Relaxed structures from a DFT study of an O dangling bond (backed by one Si) near the interface of SiO2 on Si0.5Ge0.5(001) strained to Si

They can include metastable forms and reference structures, such as a clean host or a free molecule. Learned potentials proposed many of the starting structures, and made any amorphous part.

A periodic cell (Ge44H5O69Si89, charge -1), relaxed in HSE06:
207
Lattice="10.8886 0 0 0 10.8886 0 0.5626 0.159 30.5215" pbc="T T T"
O 2.878 8.159 0.157
O 8.365 2.679 0.302
Si 4.405 4.147 0.592
Si 1.707 7.077 0.58
Si 3.947 9.322 0.63
Si 1.322 1.233 0.692
Si 9.155 9.109 0.748
Si 7.283 1.541 0.793
Si 7.514 7.351 0.787
Si 9.413 3.804 0.894
Si 2.819 5.394 1.859
Ge 5.7 2.799 2.047
Ge 0.145 8.218 1.963
Ge 5.628 8.232 1.954
Si 2.801 10.869 2.004
Si 8.284 5.501 2.053
Si 8.29 10.817 2.129
Ge 0.114 2.634 2.167
Ge 4.208 6.763 3.309
Ge 4.206 1.384 3.36
Si 1.545 4.084 3.386
Ge 9.715 6.796 3.445
Si 1.489 9.543 3.433
Si 6.989 4.154 3.495
Si 6.887 9.553 3.493
Ge 9.63 1.269 3.562
Si 2.877 8.172 4.744
Si 2.885 2.765 4.791
Si 8.308 8.195 4.805
Si 8.317 2.763 4.855
Ge 0.179 5.39 4.85
Ge 5.539 5.435 4.85
Ge 0.146 10.804 4.933
Ge 5.529 10.898 4.87
Ge 1.548 1.381 6.228
Si 4.181 4.082 6.248
Ge 1.571 6.813 6.218
Ge 6.973 6.822 6.229
Si 4.153 9.508 6.218
Ge 6.962 1.392 6.25
Si 9.662 4.065 6.255
Si 9.608 9.487 6.281
Si 8.301 5.404 7.62
Ge 0.147 8.166 7.642
Ge 5.574 8.213 7.636
Si 2.84 10.85 7.628
Si 8.285 10.865 7.65
Ge 0.154 2.74 7.666
Ge 5.582 2.773 7.658
Si 2.863 5.42 7.652
Ge 4.179 1.355 9.017
Ge 9.646 6.764 9.033
Si 1.509 9.526 9.046
Ge 9.629 1.349 9.07
Si 1.541 4.079 9.059
Si 6.984 4.094 9.059
Ge 4.201 6.808 9.064
Si 6.946 9.548 9.056
Si 2.883 2.744 10.445
Si 8.296 8.168 10.394
Si 8.299 2.755 10.474
Ge 5.603 5.417 10.472
Ge 11.029 5.383 10.459
Si 2.848 8.21 10.453
Ge 11.022 10.84 10.476
Ge 5.55 10.891 10.451
Si 9.591 9.478 11.815
Ge 1.559 1.355 11.853
Ge 6.91 1.404 11.881
Si 4.218 4.069 11.863
Si 9.655 4.066 11.884
Ge 1.536 6.782 11.851
Ge 7.004 6.815 11.87
Si 4.161 9.572 11.855
Ge 10.95 8.119 13.216
Ge 5.577 8.245 13.196
Si 8.216 10.798 13.172
Ge 11.062 2.725 13.259
Si 2.909 5.41 13.25
Si 8.336 5.414 13.286
Si 2.86 10.886 13.322
Ge 5.553 2.795 13.376
Ge 9.601 1.243 14.5
Si 1.587 4.072 14.642
Ge 4.265 6.845 14.623
Si 1.455 9.447 14.56
Si 7.015 4.149 14.742
Si 6.908 9.535 14.668
Ge 4.164 1.391 14.824
Ge 9.631 6.777 14.763
Si 10.93 10.721 15.867
Si 8.372 2.657 15.956
Si 2.799 8.163 15.962
Ge 11.124 5.376 16.079
Ge 5.816 5.713 16.121
Si 8.245 8.227 16.081
Si 3.005 2.991 16.212
Ge 5.612 10.88 16.173
O 1.064 0.884 16.585
Si 10.079 3.599 17.237
Si 4.226 4.592 17.347
Si 7.312 1.166 17.413
Si 1.823 6.573 17.385
Si 3.978 9.591 17.356
Si 9.427 9.743 17.359
Si 0.799 1.994 17.742
O 2.288 2.651 17.692
Ge 6.939 7.172 17.79
O 3.065 5.632 17.88
O 8.405 10.923 17.884
H 3.055 10.549 18.022
O 5.026 3.961 18.605
H 9.625 4.022 18.569
O 6.809 2.013 18.704
O 1.098 7.205 18.688
O 9.985 8.934 18.664
Si 5.327 8.548 18.902
O 11.21 1.21 19.058
Si 6.315 3.395 19.391
O 7.542 4.468 19.406
Si 10.635 7.661 19.441
O 9.596 6.406 19.456
Si 8.024 6.005 19.672
O 5.933 9.839 19.718
O 4.738 7.524 20.033
Si 10.96 1.261 20.668
O 5.841 3.104 20.877
O 11.047 8.146 20.915
O 9.357 1.165 20.998
O 0.704 2.615 21.179
Si 5.646 10.404 21.224
O 0.724 10.767 21.232
O 4.676 0.789 21.263
O 7.771 6.295 21.253
O 3.258 2.966 21.504
Si 4.546 7.665 21.649
Si 4.691 2.344 21.743
O 7.067 10.843 21.82
O 1.61 4.93 21.924
Si 10.96 9.443 21.885
O 3.037 7.243 21.994
O 4.915 9.201 22.033
Si 8.613 0.242 22.11
O 9.382 9.709 22.149
Si 1.79 3.282 22.243
O 5.559 6.71 22.451
Si 7.027 6.11 22.692
Si 2.34 6.022 22.83
O 6.966 4.564 23.166
O 5.268 2.479 23.252
O 0.813 9.144 23.273
O 8.725 0.955 23.542
O 3.548 5.295 23.616
O 1.658 2.841 23.704
O 7.738 6.963 23.873
O 1.379 6.686 23.95
Si 6.196 3.479 24.11
Si 0.699 8.047 24.448
O 10.05 7.747 24.763
Si 8.123 1.23 25
O 7.235 2.576 24.958
Si 3.944 5.147 25.149
O 5.31 4.29 25.188
Si 8.615 7.223 25.204
O 7.234 10.829 25.464
O 4.222 6.627 25.753
O 1.374 8.626 25.782
O 9.364 1.457 26.004
O 2.758 4.464 25.974
O 8.749 5.824 26.026
O 7.986 8.373 26.171
O 5.48 8.891 26.271
Si 6.938 9.577 26.445
H 2.858 10.592 26.383
O 0.816 2.68 26.687
Si 4.607 7.673 26.904
Si 2.175 9.418 26.931
Si 10.214 2.238 27.12
Si 2.086 3.574 27.102
O 9.405 3.608 27.492
Si 9.034 5.189 27.483
O 3.279 8.366 27.533
O 3.227 2.618 27.75
O 5.417 4.15 27.926
O 5.459 6.843 28.026
O 6.992 10.178 27.962
O 10.279 6.02 28.145
O 1.13 9.921 28.075
O 10.378 1.165 28.346
O 5.453 1.459 28.275
O 1.654 4.621 28.265
O 7.689 5.395 28.361
Si 4.639 2.839 28.48
Si 6.097 5.466 28.592
Si 6.21 0.233 29.012
Si 0.617 5.517 29.08
Si 11.046 10.756 29.054
O 9.937 9.748 29.699
O 1.45 6.722 29.777
O 5.136 10.22 29.835
H 7.787 7.256 29.884
O 7.274 0.905 30.019
O 4.435 3.163 30.065
H 2.499 2.279 30.231
O 10.839 4.592 30.21
O 5.802 5.392 30.199
O 0.964 0.337 30.376

A periodic cell (Ge44H5O69Si89, net moment 1 μB), relaxed in HSE06:
207
Lattice="10.8886 0 0 0 10.8886 0 0.5626 0.159 30.5215" pbc="T T T"
O 2.874 8.164 0.156
O 8.364 2.682 0.303
Si 4.403 4.148 0.57
Si 1.705 7.078 0.561
Si 3.949 9.325 0.613
Si 1.317 1.227 0.67
Si 9.149 9.108 0.729
Si 7.284 1.539 0.778
Si 7.511 7.347 0.773
Si 9.415 3.807 0.882
Si 2.822 5.396 1.852
Ge 5.627 8.23 1.945
Ge 5.694 2.797 2.035
Si 8.281 5.502 2.048
Ge 0.139 8.218 1.952
Si 2.802 10.872 1.993
Si 8.294 10.816 2.124
Ge 0.121 2.634 2.155
Ge 4.206 1.384 3.349
Ge 4.208 6.765 3.296
Si 1.546 4.085 3.372
Ge 9.715 6.797 3.434
Si 1.489 9.542 3.413
Ge 9.635 1.272 3.547
Si 6.986 4.15 3.478
Si 6.887 9.552 3.48
Si 2.876 8.173 4.743
Si 2.883 2.766 4.789
Ge 0.181 5.39 4.844
Ge 5.541 5.438 4.846
Si 8.307 8.195 4.805
Si 8.315 2.763 4.853
Ge 0.148 10.801 4.928
Ge 5.53 10.899 4.864
Ge 1.547 1.378 6.219
Ge 6.961 1.389 6.242
Si 4.183 4.084 6.237
Si 9.663 4.067 6.244
Ge 1.57 6.81 6.21
Ge 6.973 6.821 6.223
Si 4.155 9.511 6.209
Si 9.609 9.489 6.272
Si 8.304 5.405 7.624
Ge 0.149 8.165 7.644
Ge 5.571 8.213 7.638
Si 2.842 10.85 7.632
Ge 0.152 2.739 7.668
Ge 5.582 2.773 7.659
Si 2.865 5.42 7.656
Si 8.287 10.866 7.654
Ge 4.179 1.359 9.014
Ge 9.647 6.767 9.032
Si 1.51 9.526 9.042
Ge 9.629 1.351 9.069
Si 1.541 4.078 9.053
Si 6.984 4.094 9.055
Ge 4.201 6.81 9.063
Si 6.945 9.547 9.052
Si 8.294 8.168 10.402
Si 2.883 2.744 10.454
Si 8.297 2.755 10.483
Ge 5.605 5.418 10.479
Ge 11.032 5.384 10.465
Si 2.847 8.209 10.463
Ge 11.024 10.84 10.482
Ge 5.551 10.893 10.458
Si 9.592 9.479 11.817
Ge 1.559 1.354 11.856
Ge 6.908 1.405 11.885
Si 4.219 4.071 11.866
Si 9.655 4.068 11.885
Ge 1.536 6.78 11.857
Ge 7.004 6.815 11.876
Si 4.162 9.574 11.857
Ge 10.949 8.118 13.227
Ge 5.575 8.245 13.209
Si 8.217 10.798 13.18
Ge 11.06 2.724 13.271
Si 2.911 5.41 13.263
Si 8.339 5.414 13.298
Si 2.862 10.887 13.333
Ge 5.553 2.797 13.388
Ge 9.598 1.244 14.508
Si 1.587 4.072 14.649
Ge 4.264 6.846 14.633
Si 1.456 9.447 14.566
Si 6.91 9.537 14.675
Ge 4.164 1.392 14.831
Si 7.016 4.151 14.751
Ge 9.632 6.777 14.774
Si 10.931 10.724 15.876
Si 8.374 2.658 15.969
Si 2.798 8.165 15.973
Ge 11.126 5.375 16.092
Ge 5.819 5.717 16.133
Si 8.246 8.23 16.094
Si 3.007 2.992 16.225
Ge 5.613 10.881 16.183
O 1.063 0.897 16.576
Si 10.08 3.6 17.251
Si 7.312 1.167 17.427
Si 4.228 4.593 17.36
Si 1.824 6.575 17.399
Si 3.977 9.594 17.363
Si 9.431 9.745 17.374
O 2.29 2.65 17.699
Si 0.801 1.991 17.752
Ge 6.943 7.173 17.802
O 3.067 5.633 17.885
O 8.406 10.924 17.888
H 3.053 10.556 18.02
O 5.029 3.96 18.61
H 9.625 4.026 18.581
O 6.807 2.013 18.712
O 1.098 7.208 18.697
O 9.988 8.933 18.671
Si 5.327 8.55 18.911
O 11.209 1.193 19.054
Si 6.317 3.396 19.404
O 7.545 4.468 19.405
O 9.597 6.407 19.458
Si 10.637 7.662 19.456
Si 8.029 6.002 19.683
O 5.93 9.845 19.717
O 4.736 7.523 20.033
Si 10.963 1.257 20.669
O 5.842 3.108 20.887
O 11.045 8.147 20.928
O 9.359 1.161 20.994
O 0.709 2.616 21.162
Si 5.646 10.406 21.228
O 0.73 10.766 21.236
O 4.68 0.793 21.264
O 7.771 6.292 21.258
O 3.258 2.968 21.507
Si 4.542 7.666 21.652
Si 4.689 2.345 21.751
O 7.071 10.839 21.817
O 1.607 4.932 21.916
Si 10.965 9.446 21.898
O 3.032 7.244 21.991
O 4.914 9.201 22.03
Si 8.615 0.245 22.112
Si 1.786 3.284 22.238
O 9.389 9.715 22.165
O 5.556 6.71 22.448
Si 7.022 6.109 22.698
Si 2.337 6.02 22.825
O 6.962 4.564 23.172
O 5.268 2.477 23.26
O 0.822 9.145 23.282
O 8.719 0.973 23.537
O 3.547 5.294 23.608
O 1.643 2.843 23.698
O 7.732 6.967 23.873
O 1.379 6.682 23.95
Si 6.193 3.48 24.117
Si 0.701 8.042 24.451
O 10.049 7.744 24.758
Si 8.119 1.234 24.997
O 7.231 2.579 24.971
Si 3.94 5.15 25.142
O 5.304 4.291 25.192
Si 8.615 7.222 25.199
O 7.235 10.827 25.456
O 4.217 6.629 25.75
O 1.369 8.612 25.793
O 9.361 1.452 26.005
O 2.751 4.471 25.968
O 8.747 5.821 26.02
O 7.989 8.37 26.171
O 5.481 8.892 26.264
Si 6.941 9.575 26.433
H 2.852 10.592 26.372
O 0.815 2.674 26.679
Si 4.607 7.676 26.896
Si 2.178 9.416 26.925
Si 10.213 2.236 27.112
Si 2.084 3.569 27.088
O 9.408 3.607 27.494
Si 9.034 5.187 27.473
O 3.286 8.372 27.536
O 3.229 2.614 27.735
O 5.42 4.151 27.922
O 5.461 6.846 28.021
O 6.996 10.176 27.954
O 10.279 6.018 28.139
O 1.139 9.922 28.08
O 10.38 1.168 28.347
O 5.458 1.463 28.273
O 1.655 4.607 28.264
O 7.693 5.396 28.361
Si 4.638 2.84 28.464
Si 6.101 5.469 28.578
Si 6.214 0.232 28.996
Si 11.044 10.754 29.043
Si 0.619 5.513 29.064
O 9.932 9.742 29.685
O 1.455 6.72 29.763
O 5.14 10.223 29.828
H 7.785 7.246 29.871
O 7.278 0.898 30.014
O 4.425 3.164 30.055
H 2.49 2.265 30.198
O 10.844 4.603 30.212
O 5.804 5.394 30.192
O 0.946 0.325 30.386

A periodic cell (Ge88H11O138Si178, charge -1), relaxed in HSE06:
415
Lattice="10.8886 10.8886 0 -10.8886 10.8886 0 0.5626 0.159 30.5215" pbc="T T T"
O -8.02 8.161 0.153
O 2.866 8.161 0.15
O -2.53 2.68 0.299
O -2.511 13.555 0.274
Si 1.701 7.073 0.579
Si -6.948 9.322 0.634
Si 3.946 9.312 0.629
Si -6.492 15.033 0.595
Si 4.415 15.043 0.624
Si 1.705 17.968 0.597
Si -9.568 12.113 0.691
Si 1.329 12.103 0.706
Si -1.739 19.998 0.745
Si -3.379 7.338 0.789
Si -1.739 9.101 0.751
Si -3.597 12.417 0.768
Si 7.282 12.427 0.796
Si -3.376 18.232 0.777
Si -1.476 3.799 0.893
Si -1.441 14.669 0.852
Si 2.819 5.396 1.863
Ge -5.265 8.226 1.95
Ge 5.627 8.218 1.948
Si 2.825 16.291 1.876
Ge 0.138 8.211 1.964
Si -8.084 10.872 2.009
Si 2.814 10.86 2.013
Ge -5.185 13.67 2.026
Si -2.576 16.378 2.015
Ge 0.136 19.112 1.966
Si -2.601 5.496 2.06
Si -2.592 10.816 2.126
Si 8.295 10.816 2.132
Ge 5.704 13.677 2.062
Ge 0.116 2.629 2.162
Ge 0.124 13.514 2.167
Ge -6.677 6.771 3.321
Ge 4.209 6.761 3.31
Si 1.546 4.076 3.38
Si -9.398 9.543 3.429
Si 1.491 9.534 3.428
Ge -6.675 12.274 3.36
Ge 4.208 12.271 3.371
Si 1.549 14.966 3.385
Ge -1.173 17.677 3.438
Si -3.896 4.148 3.499
Ge -1.173 6.793 3.451
Si -4 9.55 3.483
Si 6.886 9.545 3.482
Si -3.884 15.031 3.459
Ge -1.253 12.157 3.562
Ge 9.635 12.16 3.564
Ge 0.186 5.384 4.847
Si -8.016 8.174 4.754
Si -2.584 8.194 4.809
Si 2.876 8.167 4.751
Si 2.881 13.65 4.803
Si -8.004 13.652 4.793
Ge -5.328 16.317 4.828
Ge 0.185 16.276 4.844
Si -2.584 19.076 4.802
Si -2.571 2.759 4.863
Ge 0.154 10.8 4.926
Ge -5.352 10.896 4.864
Ge 5.538 10.892 4.867
Si -2.574 13.65 4.851
Ge 5.547 16.325 4.852
Ge 0.152 21.692 4.929
Ge -3.912 6.818 6.234
Ge 1.575 6.8 6.22
Si -6.731 9.514 6.214
Si 4.158 9.51 6.214
Ge -9.336 12.261 6.229
Ge -3.923 12.273 6.248
Ge 1.549 12.258 6.233
Si -6.695 14.974 6.232
Si -1.224 14.955 6.245
Si 4.185 14.974 6.245
Ge -3.912 17.7 6.226
Ge 1.572 17.691 6.22
Si -1.221 4.066 6.252
Si -1.276 9.49 6.275
Ge 6.965 12.27 6.254
Si -1.277 20.375 6.271
Si -2.577 5.402 7.625
Ge -5.317 8.213 7.633
Ge 0.147 8.161 7.635
Ge 5.573 8.208 7.63
Si -8.04 10.849 7.634
Si 2.849 10.846 7.634
Ge -5.306 13.659 7.649
Si -2.577 16.29 7.622
Ge 0.145 19.051 7.635
Ge 0.155 2.737 7.662
Si 2.879 5.416 7.654
Si -2.594 10.864 7.653
Si 8.295 10.859 7.654
Ge 0.151 13.626 7.661
Ge 5.582 13.658 7.652
Si 2.871 16.307 7.659
Ge -1.237 6.767 9.037
Si 1.513 9.516 9.037
Si 6.949 9.538 9.05
Ge -6.704 12.249 9.018
Ge 4.184 12.247 9.019
Si -3.901 14.975 9.049
Ge -1.239 17.655 9.035
Si 1.512 20.406 9.037
Si 1.549 4.072 9.05
Ge 4.206 6.811 9.068
Si -3.94 9.542 9.051
Ge -1.257 12.241 9.073
Ge 9.634 12.239 9.072
Si 1.543 14.961 9.052
Si 6.988 14.975 9.051
Ge 4.204 17.702 9.069
Si -2.594 8.166 10.399
Si 8.296 8.165 10.4
Ge -5.33 10.893 10.449
Ge 5.56 10.891 10.447
Si 2.883 13.63 10.449
Ge 0.154 5.382 10.453
Si 2.847 8.206 10.459
Ge 0.143 10.836 10.467
Si -8.005 13.629 10.45
Si -2.592 13.644 10.479
Si 8.298 13.642 10.478
Ge -5.274 16.303 10.466
Ge 0.15 16.272 10.455
Ge 5.614 16.304 10.465
Si 2.845 19.097 10.459
Ge 0.144 21.725 10.468
Si -1.29 9.482 11.809
Si 9.599 9.482 11.811
Si -6.726 9.578 11.849
Si 4.165 9.576 11.848
Si -1.228 4.069 11.875
Si 4.224 4.072 11.856
Ge -3.88 6.807 11.873
Ge 1.543 6.773 11.858
Ge -9.325 12.234 11.853
Ge 1.563 12.235 11.851
Ge -3.975 12.289 11.887
Ge 6.915 12.286 11.886
Si -1.231 14.96 11.877
Si 4.224 14.961 11.855
Ge -3.88 17.696 11.873
Ge 1.54 17.664 11.859
Ge 0.064 8.118 13.212
Ge -5.316 8.242 13.19
Ge 5.573 8.242 13.191
Si -2.66 10.799 13.175
Si 8.23 10.798 13.178
Ge 0.173 13.609 13.249
Ge 0.065 19.009 13.217
Ge 0.173 2.72 13.251
Si -2.542 5.411 13.29
Si 2.92 5.402 13.259
Si -8.021 10.885 13.327
Si 2.868 10.885 13.323
Si -2.544 16.301 13.291
Si 2.919 16.293 13.257
Ge -5.339 13.683 13.377
Ge 5.552 13.684 13.375
Ge -1.279 12.136 14.503
Ge 9.611 12.134 14.508
Si 1.592 4.057 14.638
Ge 4.265 6.849 14.626
Si 1.463 9.445 14.552
Si 1.59 14.949 14.636
Ge 4.262 17.74 14.627
Si 1.461 20.337 14.56
Si -3.979 9.533 14.655
Si 6.911 9.531 14.658
Si -3.873 15.035 14.736
Si 7.021 15.031 14.737
Ge -1.249 6.777 14.764
Ge -6.725 12.283 14.831
Ge 4.165 12.282 14.827
Ge -1.254 17.67 14.765
Si 0.052 10.72 15.861
Si 0.053 21.614 15.873
Si 2.801 8.168 15.967
Si -2.519 13.543 15.953
Si 8.378 13.546 15.961
Si 2.801 19.058 15.974
Ge 0.249 5.371 16.073
Ge -5.067 5.715 16.115
Ge 5.821 5.716 16.12
Si -2.642 8.232 16.076
Si 8.246 8.233 16.085
Ge 0.247 16.264 16.07
Si 3.005 2.99 16.222
Ge -5.268 10.876 16.17
Ge 5.621 10.878 16.168
Si 3.007 13.881 16.217
O 1.079 0.889 16.587
O 1.078 11.768 16.584
Si -0.802 3.604 17.238
Si -0.812 14.494 17.225
Si 4.231 4.597 17.35
Si 4.23 15.49 17.346
Si 1.829 6.572 17.381
Si -6.903 9.6 17.365
Si 3.986 9.597 17.356
Si -1.457 9.747 17.353
Si 9.431 9.749 17.362
Si -3.574 12.053 17.41
Si 7.315 12.054 17.411
Si 1.825 17.461 17.384
Si 0.804 1.998 17.744
O 2.294 2.655 17.708
Si 0.798 12.891 17.719
O 2.288 13.547 17.705
Ge -3.947 7.178 17.782
Ge 6.943 7.173 17.792
O 3.074 5.638 17.887
O -2.469 10.934 17.888
O 8.412 10.93 17.894
O 3.068 16.522 17.893
H -7.818 10.562 18.035
H 3.071 10.559 18.027
H -1.251 4.028 18.573
O -5.86 14.852 18.61
H -1.248 14.904 18.57
O 5.018 14.856 18.618
O 1.102 7.208 18.683
O -0.896 8.947 18.665
O -4.076 12.899 18.703
O 6.806 12.904 18.704
O 1.098 18.083 18.695
O -0.902 19.824 18.669
Si 5.332 8.549 18.901
Si -5.55 8.552 18.904
O 0.319 1.21 19.057
O 0.328 12.117 19.054
O -3.343 4.478 19.408
Si -0.246 7.668 19.432
Si -4.572 14.281 19.391
Si 6.324 14.294 19.376
O -3.342 15.353 19.416
Si -0.255 18.548 19.439
O -1.289 6.418 19.462
O -1.291 17.291 19.467
Si -2.863 6.021 19.658
O -4.941 9.837 19.734
O 5.929 9.848 19.724
Si -2.867 16.894 19.672
O -6.133 7.527 20.048
O 4.747 7.531 20.042
Si 0.051 12.134 20.643
Si 0.068 1.266 20.663
O 0.172 8.159 20.908
O -5.046 13.979 20.876
O 5.85 14.005 20.874
O 0.161 19.029 20.919
O -1.534 12.076 21.011
O 9.352 12.059 20.998
O 0.698 2.618 21.179
O -3.13 6.317 21.24
Si -5.234 10.412 21.231
Si 5.647 10.401 21.228
O -10.172 10.769 21.231
O 0.726 10.786 21.247
O 0.691 13.501 21.181
O -6.222 11.669 21.272
O 4.672 11.685 21.283
O -3.117 17.181 21.257
O -7.634 13.855 21.498
O 3.274 13.856 21.536
Si -6.306 7.673 21.657
Si 4.548 7.669 21.654
Si -6.204 13.231 21.74
Si 4.735 13.233 21.742
O -3.822 10.873 21.834
O 7.058 10.865 21.829
O 1.609 4.932 21.926
Si 0.072 9.443 21.882
O 1.612 15.86 21.917
Si 0.062 20.334 21.876
O 3.039 7.247 21.996
O 4.908 9.21 22.041
O 3.061 18.157 22.015
O -5.93 9.196 22.059
O -1.506 9.717 22.131
O 9.372 9.707 22.142
Si -2.276 11.138 22.12
Si 8.612 11.135 22.108
Si 1.799 14.242 22.08
Si 1.788 3.282 22.241
O -5.341 6.677 22.473
O 5.564 6.724 22.465
Si -3.847 6.111 22.684
Si -3.86 16.999 22.696
Si 2.342 6.022 22.829
Si 2.346 16.968 22.839
O -3.889 4.557 23.147
O -3.924 15.452 23.168
O 0.809 9.159 23.275
O -5.628 13.367 23.25
O 5.243 13.411 23.267
O 0.803 20.035 23.269
O 8.728 11.843 23.544
O 3.55 5.298 23.615
O -2.137 11.837 23.559
O 1.528 13.723 23.581
O 3.488 16.14 23.63
O 1.659 2.837 23.701
O 1.38 6.695 23.945
O -3.15 6.963 23.868
O 1.353 17.58 23.945
O -3.136 17.846 23.875
Si -4.701 14.366 24.107
Si 6.23 14.385 24.106
H 1.97 14.139 24.325
Si 0.698 8.052 24.446
Si 0.687 18.96 24.457
O -0.842 7.751 24.753
O -0.841 18.649 24.79
O -3.658 13.455 24.949
Si -2.781 12.106 25.005
Si 8.125 12.107 25.002
O 7.233 13.457 24.955
Si 3.94 5.144 25.149
Si -2.271 7.221 25.202
O -5.58 15.177 25.188
O 5.348 15.231 25.169
Si 3.94 16.004 25.161
Si -2.279 18.114 25.215
O -3.673 10.812 25.449
O 7.224 10.823 25.454
O 4.216 6.623 25.756
O 1.367 8.638 25.778
O 2.759 15.106 25.826
O 4.079 17.453 25.84
O 1.403 19.518 25.773
O 2.752 4.456 25.964
O -2.139 5.821 26.018
O -1.542 12.342 26.019
O 9.358 12.335 26.011
O -2.128 16.714 26.033
O -2.906 8.369 26.164
O 7.97 8.371 26.177
O -5.42 8.823 26.217
O 5.466 8.894 26.27
Si -3.979 9.553 26.425
Si 6.923 9.579 26.447
H -8.035 10.618 26.382
H 2.856 10.589 26.386
O 0.806 2.675 26.679
O 0.801 13.559 26.678
Si -6.315 7.661 26.922
Si 4.598 7.671 26.905
Si -8.716 9.444 26.933
Si 2.169 9.416 26.936
Si -0.681 2.236 27.124
Si 2.074 3.572 27.096
Si -0.7 13.119 27.144
Si 2.073 14.443 27.125
O -1.495 3.605 27.482
Si -1.864 5.185 27.479
O 3.269 8.363 27.533
O -1.479 14.505 27.497
Si -1.87 16.085 27.498
O -7.61 8.401 27.551
O -7.677 13.503 27.748
O 3.184 13.511 27.83
O -3.955 10.159 27.937
O -5.495 15.044 27.922
O 5.363 15.043 27.93
O -5.447 6.835 28.027
O 5.451 6.848 28.029
O 6.98 10.193 27.956
O -0.629 6.02 28.15
O 1.126 9.932 28.071
O 1.665 15.631 28.127
O 1.111 20.821 28.06
O 1.638 4.628 28.246
O -0.643 16.922 28.184
O -3.224 5.378 28.336
O -5.446 12.354 28.276
O 5.428 12.351 28.285
O -0.51 12.055 28.362
O 10.37 12.061 28.355
O -3.222 16.274 28.356
Si -6.268 13.73 28.481
Si 4.623 13.726 28.525
Si 6.081 16.347 28.597
Si -4.812 16.354 28.595
Si -4.696 11.119 29.005
Si 6.199 11.124 29.017
Si 0.607 5.516 29.078
Si 0.156 10.748 29.069
Si 11.036 10.759 29.058
Si 0.619 16.415 29.066
O -0.955 9.737 29.696
O 9.929 9.745 29.692
O 1.444 6.718 29.772
O -5.765 10.226 29.838
O 5.128 10.214 29.83
O 1.447 17.597 29.793
H -3.1 7.236 29.885
H -3.108 18.15 29.872
O -3.601 11.779 29.989
O 7.261 11.804 30.017
O -6.474 14.058 30.063
O 4.435 14.053 30.103
O 0.024 15.38 30.142
H 2.49 2.263 30.217
O -0.054 4.581 30.202
O 5.791 5.391 30.2
H 2.499 13.143 30.234
O 5.804 16.273 30.203
O -9.927 11.213 30.378
O 0.962 11.214 30.387
